Relaxed structures from a DFT study of N on O's site in a stack of amorphous SiO2 between Mo(110) electrodes with 1.8 more O per nm²

They can include metastable forms and reference structures, such as a clean host or a free molecule. Learned potentials proposed many of the starting structures, and made any amorphous part.

A periodic cell (Mo80NO87Si42), relaxed in r2SCAN:
210
Lattice="10.3305 0 0 -0.961 10.8722 0 0.6395 -0.0669 28.3016" pbc="T T T"
Mo 0.261 2.482 0.005
Mo 8.019 3.129 0.05
Mo 2.795 4.326 0.044
Mo 5.13 6.475 0.033
Mo 7.397 8.585 0.049
Mo -0.44 10.715 0.047
Mo 8.18 0.503 0.127
Mo 2.969 1.747 0.106
Mo 5.341 3.804 0.057
Mo 7.766 5.91 0.109
Mo 2.474 7.221 0.052
Mo -0.082 7.818 0.069
Mo 2.125 9.887 0.154
Mo 4.408 0.024 2.178
Mo 9.394 1.414 2.222
Mo 6.752 2.129 2.239
Mo 4.164 2.762 2.24
Mo 1.473 3.457 2.22
Mo 9.166 4.135 2.232
Mo 6.535 4.819 2.219
Mo 3.896 5.497 2.19
Mo 1.238 6.162 2.244
Mo 8.929 6.841 2.203
Mo 6.255 7.552 2.183
Mo 3.651 8.204 2.234
Mo 1.002 8.9 2.234
Mo 8.705 9.559 2.185
Mo 6.037 10.285 2.191
Mo 1.701 0.755 2.27
Mo 7.987 3.115 4.445
Mo 7.726 5.846 4.44
Mo 5.079 6.515 4.442
Mo 2.454 7.194 4.449
Mo 7.479 8.569 4.435
Mo 4.856 9.229 4.441
Mo 8.211 0.416 4.453
Mo 5.584 1.079 4.454
Mo 2.924 1.745 4.452
Mo 0.273 2.454 4.485
Mo 5.333 3.796 4.472
Mo 2.692 4.468 4.45
Mo 0.043 5.167 4.474
Mo -0.191 7.88 4.454
Mo 2.213 9.917 4.468
Mo -0.447 10.613 4.468
Mo 4.387 0.039 6.624
Mo 6.306 7.558 6.64
Mo 1.706 0.756 6.719
Mo 9.398 1.433 6.745
Mo 4.119 2.758 6.704
Mo 1.477 3.455 6.688
Mo 9.155 4.154 6.699
Mo 6.531 4.806 6.653
Mo 3.866 5.523 6.68
Mo 1.242 6.166 6.725
Mo 8.909 6.882 6.672
Mo 3.658 8.195 6.693
Mo 1.031 8.895 6.657
Mo 8.707 9.591 6.701
Mo 6.039 10.255 6.702
Mo 6.756 2.103 6.761
Mo 3.023 1.647 8.795
Mo -0.019 5.105 8.803
Mo 7.705 5.911 8.8
Mo 5.16 6.509 8.777
Mo 4.871 9.342 8.769
Mo 2.256 9.947 8.8
Mo 8.31 0.398 8.861
Mo 0.211 2.558 8.932
Mo 5.214 3.936 8.875
Mo -0.232 7.912 8.851
Mo -0.387 10.43 8.893
Mo 5.617 1.186 8.991
Mo 7.886 3.19 8.969
Mo 2.596 4.376 8.956
Mo 2.53 7.29 8.958
Mo 7.39 8.611 8.995
O 1.872 2.72 10.032
N 6.27 2.747 10.307
O 9.357 6.286 10.306
O 9.823 0.625 10.414
O 4.195 6.871 10.598
Si 1.232 8.652 10.826
Si 4.296 5.243 10.898
O 7.106 8.381 10.906
O 2.7 4.953 11.315
Si 6.453 3.542 11.84
O 1.769 9.833 11.833
Si 9.809 6.475 11.889
Si 9.829 0.429 12.046
O 8.083 3.998 11.989
O 0.648 7.591 11.951
O 5.309 4.694 12.086
O 0.224 5.093 12.374
Si 7.652 8.464 12.413
O 8.588 9.79 12.515
O 0.937 0.841 12.576
Si 1.784 4.669 12.62
O 8.792 1.459 12.706
O 8.54 7.103 12.709
O 4.062 9.859 12.995
O 2.003 3.135 13.055
Si 8.282 2.89 13.236
O 6.637 2.686 13.257
Si 2.471 10.084 13.256
O 6.446 8.665 13.485
Si 1.787 1.653 13.656
O 3.118 0.731 13.804
O 2.373 5.572 13.81
Si 5.13 9.357 14.111
O 1.987 9.02 14.402
O 9.175 3.356 14.517
O 5.439 10.706 14.956
O 0.989 1.876 15.064
O 4.381 8.279 15.065
Si 2.336 5.306 15.402
O 5.309 2.347 15.488
Si 10.382 3.096 15.628
Si 2.843 8.298 15.589
O 0.998 4.428 15.786
O 3.695 4.514 15.796
Si 6.206 1.064 15.956
O 2.315 6.815 16.006
O 7.7 1.544 16.314
Si 4.863 3.599 16.421
O 6.229 4.42 16.827
O 2.745 9.228 16.91
O 9.776 2.675 17.096
O 5.208 6.765 17.332
O 5.532 0.609 17.36
Si 8.667 1.566 17.599
O 0.315 9.809 17.682
O 9.331 0.116 17.838
O 4.257 2.961 17.784
Si 6.369 5.68 17.836
O 7.923 6.139 18.049
Si 1.871 9.96 18.038
O 3.132 0.662 18.264
Si 4.522 1.464 18.313
Si 9.359 10.009 18.633
Si 4.44 6.638 18.794
O 8.703 8.541 18.821
O 2.878 6.185 18.892
O 7.814 1.815 18.985
O 0.165 6.565 19.084
Si 8.898 6.959 19.1
O 5.556 5.502 19.282
O 2.17 9.272 19.449
O 4.675 8.052 19.5
O 5.245 1.554 19.755
Si 1.569 6.251 19.89
Si 6.782 1.131 20.067
O 5.848 10.374 20.083
O 9.786 10.674 20.062
O 8.333 6.665 20.58
O 1.39 4.852 20.687
Si 5.175 9.025 20.673
O 1.941 7.332 21.044
Si 2.29 8.914 21.005
O 6.334 8.276 21.505
O 3.796 9.284 21.525
O 7.134 1.64 21.552
Si -0.224 10.501 21.65
Si 7.348 7.037 21.788
O 1.155 9.678 21.85
Si 1.262 4.324 22.206
O 6.495 5.751 22.202
O 8.79 9.764 22.246
O 10.263 3.389 22.338
O 0.976 0.998 22.474
O 2.515 3.345 22.621
Si 7.41 1.544 23.126
O 8.213 7.429 23.1
Si 10.348 2.043 23.257
O 4.885 4.175 23.259
O 1.233 5.557 23.266
O 8.963 1.222 23.408
Si 5.763 5.474 23.599
Si 8.366 8.956 23.58
O 7.232 2.995 23.779
Si 3.556 3.508 23.849
O 6.459 0.481 23.893
O 4.835 6.694 24.072
O 7.028 9.36 24.397
O 9.648 9.093 24.566
O 0.48 2.539 24.738
O 4.331 9.109 24.717
O 3.983 2.231 24.751
O 6.817 5.239 24.833
Si 1.758 5.637 24.819
O 2.941 4.543 24.925
Si 5.638 10.074 24.885
O 2.437 7.125 25.047
Si 7.241 3.727 25.2
Si 4.023 7.573 25.151
O 0.468 5.074 25.695
O 8.657 3.56 25.98
O 6.072 3.079 26.145
Si 10.376 3.452 26.057
Si 9.764 9.026 26.145
Si 4.502 2.381 26.321
O 5.701 10.461 26.465
O 4.595 7.422 26.703
O 9.279 7.604 26.819
O 0.91 9.307 26.776
O 8.82 10.12 26.94
O 2.466 5.589 27.224
Mo 5.496 9.127 28.149
Mo 6.172 0.89 28.23
Mo 0.776 5.108 28.284

A periodic cell (Mo80NO87Si42), relaxed in r2SCAN:
210
Lattice="10.3305 0 0 -0.961 10.8722 0 0.6395 -0.0669 28.3016" pbc="T T T"
Mo 0.22 2.457 -0.001
Mo 7.98 3.093 0.045
Mo 2.758 4.292 0.036
Mo 5.095 6.442 0.025
Mo 2.444 7.191 0.046
Mo 7.377 8.543 0.041
Mo 8.141 0.47 0.126
Mo 2.933 1.713 0.087
Mo 5.298 3.773 0.051
Mo 7.713 5.864 0.121
Mo -0.139 7.752 0.076
Mo 2.083 9.843 0.132
Mo -0.473 10.711 0.052
Mo 9.347 1.379 2.218
Mo 6.708 2.091 2.228
Mo 4.118 2.725 2.236
Mo 1.431 3.418 2.215
Mo 9.123 4.098 2.232
Mo 6.492 4.787 2.217
Mo 3.851 5.463 2.181
Mo 1.195 6.126 2.247
Mo 8.89 6.805 2.209
Mo 6.212 7.518 2.177
Mo 3.608 8.163 2.227
Mo 0.966 8.866 2.221
Mo 8.66 9.512 2.181
Mo 5.993 10.247 2.18
Mo 3.405 10.861 2.167
Mo 1.653 0.72 2.264
Mo 8.165 0.367 4.438
Mo 5.53 1.035 4.44
Mo 2.881 1.705 4.449
Mo 7.936 3.078 4.445
Mo 2.642 4.429 4.445
Mo 7.679 5.8 4.444
Mo 5.032 6.476 4.441
Mo 2.407 7.151 4.442
Mo 7.437 8.529 4.422
Mo 4.807 9.186 4.435
Mo 0.227 2.42 4.48
Mo 5.277 3.764 4.456
Mo 0.003 5.123 4.469
Mo -0.249 7.833 4.455
Mo 2.157 9.872 4.454
Mo -0.486 10.57 4.455
Mo 4.333 0.011 6.63
Mo 6.258 7.496 6.636
Mo 0.976 8.861 6.648
Mo 1.65 0.709 6.706
Mo 9.361 1.372 6.711
Mo 6.688 2.053 6.685
Mo 4.04 2.741 6.693
Mo 1.425 3.409 6.688
Mo 9.088 4.125 6.725
Mo 6.458 4.755 6.664
Mo 3.791 5.458 6.683
Mo 1.181 6.121 6.717
Mo 8.862 6.845 6.667
Mo 3.591 8.166 6.677
Mo 8.647 9.541 6.715
Mo 6.012 10.198 6.684
Mo 5.035 6.532 8.712
Mo 5.556 1.036 8.776
Mo 2.97 1.629 8.804
Mo -0.052 5.08 8.809
Mo 4.788 9.256 8.781
Mo 2.129 9.889 8.801
Mo 8.18 0.504 8.862
Mo 0.21 2.513 8.92
Mo 7.897 3.051 8.868
Mo 7.598 5.854 8.928
Mo 2.419 7.263 8.942
Mo -0.323 7.834 8.874
Mo -0.443 10.382 8.901
Mo 5.255 3.927 8.966
Mo 2.583 4.367 8.976
Mo 7.33 8.518 8.954
O 1.861 2.727 10.053
N 6.939 4.192 10.256
O 9.281 6.241 10.318
O 9.825 0.731 10.351
O 4.027 7.026 10.509
Si 4.301 5.438 10.923
Si 1.117 8.577 10.883
O 7.044 8.606 10.869
O 2.779 4.96 11.363
Si 6.751 4.472 11.92
O 0.615 7.406 11.912
O 1.644 9.729 11.929
Si 9.778 0.76 11.994
Si 9.644 6.358 11.959
O 5.396 5.333 12.173
O 9.087 2.172 12.427
O 0.289 5.019 12.376
Si 7.597 8.73 12.372
O 8.314 4.979 12.459
O 8.196 10.251 12.54
O 0.913 0.858 12.605
Si 1.844 4.673 12.653
O 8.588 7.464 12.651
O 3.985 9.854 13.006
O 2.088 3.14 13.104
O 6.895 3.273 13.05
Si 8.528 3.443 13.25
Si 2.4 10.04 13.311
O 6.383 8.687 13.446
Si 1.78 1.666 13.682
O 2.378 5.606 13.845
O 3.069 0.694 13.851
Si 5.115 9.422 14.089
O 1.98 9.003 14.505
O 9.274 3.593 14.672
O 5.52 10.814 14.816
O 0.97 1.914 15.082
O 4.427 8.393 15.134
O 5.536 2.452 15.376
Si 2.457 5.329 15.43
Si 0.148 3.167 15.734
O 3.865 4.574 15.698
Si 2.899 8.322 15.667
Si 6.333 1.119 15.88
O 1.176 4.426 15.921
O 2.438 6.817 16.065
O 7.831 1.517 16.316
Si 5.022 3.662 16.333
O 6.356 4.495 16.799
O 2.804 9.203 17.015
O 5.573 0.643 17.229
O 9.844 2.721 17.18
O 5.263 6.81 17.355
Si 8.745 1.58 17.638
O 4.369 2.997 17.66
Si 6.436 5.731 17.841
O 0.382 9.755 17.781
O 9.44 0.152 17.894
O 3.155 0.736 18.114
O 7.98 6.201 18.069
Si 1.933 10.011 18.085
Si 4.57 1.493 18.191
Si 9.424 10.024 18.71
Si 4.488 6.644 18.81
O 2.926 6.186 18.895
O 8.723 8.58 18.917
O 7.839 1.812 18.992
O 0.212 6.612 19.077
Si 8.946 6.993 19.14
O 5.611 5.504 19.274
O 4.699 8.038 19.559
O 2.317 9.508 19.551
O 5.256 1.544 19.653
Si 1.613 6.286 19.881
Si 6.775 1.135 20.048
O 5.861 10.38 20.09
O -0.458 10.699 20.123
O 8.399 6.643 20.617
O 1.413 4.897 20.689
Si 5.224 9.025 20.709
O 1.981 7.402 20.996
Si 2.366 8.975 21.059
O 7.051 1.666 21.543
O 6.416 8.291 21.507
O 3.877 9.268 21.614
Si -0.162 10.505 21.712
Si 7.399 7.032 21.81
O 1.22 9.692 21.934
Si 1.269 4.344 22.196
O 6.514 5.763 22.21
O 10.277 3.396 22.307
O 8.841 9.752 22.262
O 1.01 1.006 22.533
O 2.519 3.362 22.608
Si 7.387 1.553 23.107
O 8.248 7.422 23.134
Si 10.337 2.058 23.241
O 4.887 4.178 23.247
O 8.95 1.231 23.322
O 1.228 5.571 23.262
Si 5.759 5.479 23.595
Si 8.393 8.958 23.595
O 7.231 2.995 23.785
Si 3.554 3.516 23.84
O 6.466 0.479 23.894
O 4.819 6.696 24.054
O 7.046 9.368 24.397
O 9.674 9.115 24.58
O 3.969 2.232 24.737
O 0.427 2.55 24.73
O 4.342 9.104 24.722
O 6.795 5.239 24.84
Si 1.746 5.638 24.82
O 2.935 4.547 24.916
Si 5.648 10.07 24.886
O 2.427 7.126 25.05
Si 4.015 7.569 25.146
Si 7.216 3.726 25.206
O 0.447 5.072 25.681
O 8.627 3.567 25.997
O 6.045 3.07 26.138
Si 10.346 3.458 26.056
Si 9.772 9.024 26.157
Si 4.478 2.366 26.313
O 5.706 10.449 26.47
O 4.579 7.398 26.696
O 9.282 7.595 26.799
O 0.911 9.31 26.81
O 8.801 10.096 26.949
O 2.43 5.556 27.221
Mo 5.452 9.093 28.143
Mo 6.119 0.856 28.231
Mo 0.739 5.08 28.287

A periodic cell (Mo80NO87Si42), relaxed in r2SCAN:
210
Lattice="10.3305 0 0 -0.961 10.8722 0 0.6395 -0.0669 28.3016" pbc="T T T"
Mo 0.23 2.474 0.034
Mo 0.118 5.167 0.017
Mo 2.944 1.741 0.122
Mo 7.992 3.117 0.084
Mo 5.322 3.791 0.091
Mo 2.77 4.309 0.081
Mo 5.101 6.456 0.077
Mo 2.449 7.203 0.085
Mo -0.107 7.797 0.129
Mo 7.361 8.572 0.096
Mo -0.469 10.717 0.082
Mo 8.145 0.485 0.168
Mo 7.742 5.892 0.155
Mo 2.093 9.878 0.198
Mo 4.379 0.01 2.208
Mo 3.872 5.481 2.23
Mo 6.224 7.534 2.224
Mo 8.672 9.539 2.233
Mo 6.002 10.27 2.233
Mo 1.665 0.746 2.313
Mo 9.359 1.399 2.262
Mo 6.722 2.113 2.283
Mo 4.134 2.744 2.276
Mo 1.445 3.44 2.259
Mo 9.135 4.113 2.279
Mo 6.506 4.798 2.268
Mo 1.207 6.139 2.287
Mo 8.895 6.815 2.255
Mo 3.617 8.185 2.272
Mo 0.971 8.884 2.271
Mo 8.176 0.394 4.494
Mo 5.545 1.061 4.497
Mo 2.885 1.725 4.492
Mo 7.955 3.086 4.503
Mo 5.295 3.777 4.518
Mo 2.65 4.441 4.493
Mo 0.009 5.134 4.52
Mo 7.694 5.811 4.503
Mo 5.045 6.487 4.489
Mo 2.42 7.167 4.482
Mo -0.233 7.854 4.496
Mo 7.439 8.544 4.476
Mo 4.825 9.203 4.486
Mo 2.17 9.897 4.503
Mo -0.493 10.595 4.507
Mo 0.223 2.441 4.552
Mo 4.348 0.014 6.657
Mo 4.072 2.738 6.742
Mo 1.431 3.42 6.74
Mo 6.511 4.754 6.73
Mo 3.814 5.502 6.721
Mo 8.876 6.855 6.715
Mo 6.29 7.516 6.714
Mo 3.605 8.169 6.72
Mo 0.983 8.874 6.674
Mo 8.658 9.574 6.735
Mo 5.986 10.224 6.734
Mo 1.651 0.746 6.772
Mo 9.341 1.41 6.829
Mo 6.718 2.055 6.796
Mo 9.099 4.119 6.828
Mo 1.195 6.132 6.76
Mo 2.951 1.631 8.829
Mo -0.027 5.117 8.845
Mo 5.088 6.491 8.777
Mo 4.814 9.319 8.817
Mo 2.212 9.93 8.811
Mo 8.234 0.333 8.916
Mo 5.168 3.875 8.877
Mo -0.297 7.846 8.872
Mo -0.43 10.384 8.921
Mo 5.634 1.184 9.031
Mo 2.517 4.326 8.993
Mo 2.459 7.285 8.978
Mo 7.333 8.582 8.986
Mo 7.613 5.716 9.13
Mo 0.159 2.479 9.151
Mo 7.91 3.249 9.241
O 1.917 2.672 10.147
O 9.776 0.494 10.437
N 6.131 2.664 10.369
O 9.361 6.31 10.363
O 4.035 6.936 10.558
Si 1.143 8.684 10.809
Si 4.136 5.313 10.871
O 7.092 8.12 10.88
O 9.343 3.094 11.079
O 2.545 4.991 11.248
Si 6.499 4.072 11.333
O 1.688 9.876 11.794
Si 9.81 6.511 11.949
O 5.179 4.825 12.032
O 0.619 7.643 11.986
Si 9.694 0.327 12.082
Si 7.599 8.342 12.389
O 0.177 5.137 12.458
O 8.544 9.656 12.472
Si 8.791 2.892 12.639
Si 1.731 4.653 12.608
O 0.755 0.833 12.684
O 8.518 1.262 12.685
O 7.407 3.742 12.665
O 8.511 7.026 12.775
O 4.02 9.782 12.884
O 1.962 3.112 12.991
Si 2.452 10.074 13.193
O 6.38 8.581 13.416
Si 1.783 1.628 13.619
O 3.139 0.743 13.668
O 2.425 5.575 13.719
Si 5.104 9.354 14.016
O 9.549 3.208 14.105
O 1.982 9.059 14.389
O 5.458 10.758 14.735
O 4.382 8.337 15.047
O 1.191 1.842 15.118
O 5.544 2.462 15.268
Si 2.414 5.314 15.313
Si 0.164 3.071 15.461
O 3.817 4.568 15.643
Si 2.847 8.317 15.564
O 1.09 4.42 15.684
Si 6.297 1.093 15.773
O 2.352 6.813 15.933
O 7.797 1.431 16.215
Si 5.004 3.66 16.241
O 6.321 4.51 16.729
O 9.769 2.735 16.907
O 2.755 9.19 16.918
O 5.525 0.628 17.119
O 5.235 6.825 17.317
Si 8.737 1.59 17.503
O 4.357 2.978 17.562
O 9.479 0.198 17.83
Si 6.403 5.732 17.787
O 0.368 9.739 17.763
O 7.946 6.21 18.04
Si 1.925 9.997 18.025
O 3.149 0.72 18.082
Si 4.563 1.484 18.111
Si 9.406 10.041 18.674
Si 4.47 6.654 18.776
O 7.849 1.835 18.884
O 2.897 6.231 18.87
O 8.685 8.602 18.87
O 0.181 6.634 19.082
Si 8.908 7.013 19.109
O 5.574 5.488 19.216
O 4.729 8.033 19.542
O 2.338 9.472 19.477
O 5.28 1.554 19.56
Si 1.593 6.32 19.873
Si 6.801 1.159 19.966
O 5.884 10.4 20.018
O 9.83 10.703 20.103
O 8.351 6.674 20.586
O 1.419 4.935 20.697
Si 5.237 9.059 20.665
O 1.973 7.434 20.989
Si 2.375 9.005 21.007
O 7.065 1.674 21.482
O 6.415 8.349 21.507
O 3.884 9.318 21.555
Si -0.161 10.533 21.686
Si 7.373 7.068 21.793
O 1.242 9.752 21.872
Si 1.281 4.379 22.205
O 6.47 5.811 22.2
O 10.285 3.438 22.317
O 8.879 9.762 22.294
O 1.011 1.041 22.498
O 2.526 3.392 22.624
Si 7.385 1.553 23.056
O 8.237 7.431 23.115
Si 10.34 2.083 23.227
O 8.953 1.256 23.279
O 4.893 4.196 23.271
O 1.244 5.601 23.28
Si 5.769 5.497 23.607
Si 8.403 8.954 23.607
O 6.48 0.464 23.848
O 7.211 2.975 23.779
Si 3.559 3.533 23.86
O 4.838 6.697 24.12
O 7.062 9.377 24.416
O 9.666 9.059 24.621
O 0.424 2.552 24.73
O 4.352 9.113 24.735
O 3.974 2.249 24.762
O 6.841 5.238 24.818
Si 1.753 5.653 24.84
O 2.938 4.559 24.941
Si 5.659 10.086 24.884
O 2.437 7.137 25.089
Si 7.227 3.718 25.196
Si 4.023 7.587 25.185
O 0.458 5.077 25.702
O 8.633 3.556 25.999
Si 10.351 3.458 26.063
O 6.049 3.105 26.154
Si 9.748 9.002 26.2
Si 4.492 2.384 26.336
O 5.703 10.475 26.468
O 4.58 7.44 26.747
O 0.891 9.284 26.843
O 9.249 7.587 26.879
O 8.809 10.108 26.984
O 2.447 5.57 27.257
Mo 5.477 9.117 28.166
Mo 6.142 0.873 28.259

A periodic cell (Mo80NO87Si42), relaxed in r2SCAN:
210
Lattice="10.3305 0 0 -0.961 10.8722 0 0.6395 -0.0669 28.3016" pbc="T T T"
Mo 0.27 2.462 -0.003
Mo 5.148 6.45 0.037
Mo -0.433 10.695 0.049
Mo 8.192 0.482 0.128
Mo 2.986 1.722 0.1
Mo 8.029 3.114 0.051
Mo 5.354 3.781 0.059
Mo 2.805 4.302 0.054
Mo 7.782 5.89 0.103
Mo 2.488 7.2 0.054
Mo -0.059 7.799 0.083
Mo 7.413 8.567 0.056
Mo 2.14 9.865 0.157
Mo 4.417 0.003 2.178
Mo 9.404 1.395 2.219
Mo 6.761 2.106 2.239
Mo 4.176 2.737 2.247
Mo 1.488 3.43 2.224
Mo 9.176 4.111 2.234
Mo 6.546 4.793 2.227
Mo 3.912 5.471 2.194
Mo 1.253 6.134 2.25
Mo 8.942 6.811 2.206
Mo 6.269 7.522 2.187
Mo 3.664 8.175 2.233
Mo 1.018 8.873 2.239
Mo 8.718 9.534 2.186
Mo 6.049 10.262 2.19
Mo 1.711 0.735 2.27
Mo 8.225 0.388 4.447
Mo 5.59 1.055 4.449
Mo 7.999 3.092 4.449
Mo 7.741 5.812 4.448
Mo 5.089 6.485 4.449
Mo 7.497 8.535 4.429
Mo 4.867 9.201 4.434
Mo 2.935 1.726 4.457
Mo 0.282 2.433 4.489
Mo 5.343 3.772 4.483
Mo 2.704 4.437 4.464
Mo 0.058 5.132 4.481
Mo 2.471 7.155 4.455
Mo -0.178 7.848 4.45
Mo 2.229 9.89 4.467
Mo -0.431 10.591 4.462
Mo 4.382 0.03 6.616
Mo 6.315 7.519 6.639
Mo 1.036 8.867 6.642
Mo 1.714 0.738 6.713
Mo 9.415 1.406 6.738
Mo 6.769 2.078 6.735
Mo 4.136 2.734 6.749
Mo 1.488 3.429 6.704
Mo 9.161 4.138 6.719
Mo 6.532 4.774 6.672
Mo 3.879 5.47 6.723
Mo 1.248 6.137 6.729
Mo 8.922 6.843 6.675
Mo 3.662 8.163 6.688
Mo 8.723 9.553 6.68
Mo 6.053 10.205 6.675
Mo 4.853 9.268 8.743
Mo 3.031 1.655 8.821
Mo -0.017 5.092 8.823
Mo 7.713 5.891 8.841
Mo 5.143 6.466 8.79
Mo -0.218 7.893 8.845
Mo 2.237 9.926 8.786
Mo 8.331 0.322 8.883
Mo 5.655 1.032 8.908
Mo 0.206 2.519 8.941
Mo -0.353 10.418 8.88
Mo 7.866 3.108 8.985
Mo 2.612 4.366 8.992
Mo 2.504 7.285 8.958
Mo 7.407 8.561 8.954
Mo 5.318 4.003 9.093
N 7.196 1.563 9.988
O 1.869 2.72 10.05
O 9.35 6.319 10.295
O 9.921 0.717 10.351
O 4.082 6.986 10.524
Si 1.19 8.715 10.832
O 7.032 8.351 10.856
Si 4.275 5.39 10.991
O 2.669 5.006 11.303
Si 6.394 4.037 11.713
Si 9.764 6.525 11.892
O 0.649 7.606 11.922
O 1.703 9.886 11.855
Si 9.749 0.607 11.99
O 8.046 4.446 12.048
O 5.283 5.173 12.272
O 0.194 5.151 12.383
Si 7.564 8.561 12.358
O 8.31 10.006 12.415
O 8.854 1.826 12.511
O 0.855 0.805 12.64
Si 1.746 4.706 12.61
O 8.549 7.279 12.688
O 6.572 2.933 12.997
O 1.92 3.157 13.011
O 3.982 9.916 12.997
Si 8.204 3.172 13.126
Si 2.398 10.143 13.284
O 6.357 8.675 13.434
Si 1.695 1.695 13.664
O 3.035 0.785 13.84
O 2.362 5.596 13.792
Si 5.075 9.402 14.082
O 1.933 9.072 14.433
O 9.051 3.493 14.507
O 5.443 10.756 14.891
O 0.868 1.962 15.043
O 4.341 8.337 15.059
O 5.374 2.411 15.422
Si 2.308 5.337 15.384
Si 10.272 3.199 15.595
Si 2.811 8.333 15.596
O 0.944 4.497 15.753
O 3.664 4.528 15.767
Si 6.219 1.099 15.91
O 2.297 6.842 15.991
O 7.716 1.523 16.306
Si 4.879 3.649 16.356
O 6.224 4.506 16.754
O 2.736 9.229 16.941
O 9.704 2.782 17.085
O 5.505 0.633 17.29
O 5.188 6.837 17.324
Si 8.662 1.616 17.6
O 4.301 3.002 17.728
O 0.323 9.778 17.74
Si 6.352 5.741 17.794
O 9.396 0.204 17.861
O 7.903 6.206 18.022
Si 1.878 10.008 18.046
O 3.096 0.731 18.157
Si 4.508 1.496 18.246
Si 9.362 10.047 18.665
Si 4.424 6.665 18.783
O 8.66 8.597 18.847
O 2.858 6.222 18.871
O 7.779 1.834 18.976
O 0.145 6.619 19.059
Si 8.876 7.008 19.085
O 5.539 5.515 19.234
O 4.666 8.048 19.543
O 2.26 9.442 19.491
O 5.206 1.544 19.704
Si 1.548 6.302 19.865
Si 6.742 1.145 20.049
O 5.834 10.388 20.078
O 9.802 10.698 20.095
O 8.325 6.677 20.564
O 1.374 4.912 20.682
Si 5.181 9.039 20.693
O 1.918 7.405 20.995
Si 2.316 8.975 21.02
O 7.06 1.66 21.544
O 6.359 8.306 21.516
O 3.822 9.288 21.577
Si -0.201 10.526 21.678
Si 7.353 7.05 21.781
O 1.184 9.721 21.887
Si 1.259 4.365 22.195
O 6.49 5.769 22.192
O 10.264 3.425 22.326
O 8.822 9.772 22.273
O 0.988 1.031 22.491
O 2.514 3.383 22.604
Si 7.39 1.555 23.108
O 8.226 7.424 23.094
Si 10.337 2.075 23.24
O 4.888 4.182 23.249
O 8.954 1.247 23.345
O 1.233 5.59 23.267
Si 5.762 5.482 23.59
Si 8.386 8.946 23.588
O 7.226 2.999 23.781
Si 3.553 3.522 23.835
O 6.473 0.48 23.899
O 4.83 6.699 24.067
O 7.051 9.36 24.407
O 9.667 9.052 24.579
O 3.976 2.241 24.738
O 0.452 2.558 24.729
O 4.351 9.11 24.737
O 6.812 5.246 24.828
Si 1.761 5.65 24.82
O 2.941 4.553 24.916
Si 5.66 10.074 24.892
O 2.445 7.132 25.067
Si 7.234 3.734 25.199
Si 4.034 7.573 25.161
O 0.474 5.085 25.701
O 8.649 3.578 25.986
O 6.067 3.081 26.142
Si 10.368 3.464 26.056
Si 9.778 8.99 26.155
Si 4.498 2.375 26.309
O 5.728 10.458 26.475
O 4.614 7.405 26.709
O 9.293 7.571 26.839
O 0.922 9.28 26.787
O 8.831 10.087 26.945
O 2.488 5.564 27.23
Mo 6.181 0.873 28.229
Mo 5.511 9.107 28.155
Mo 0.798 5.082 28.285
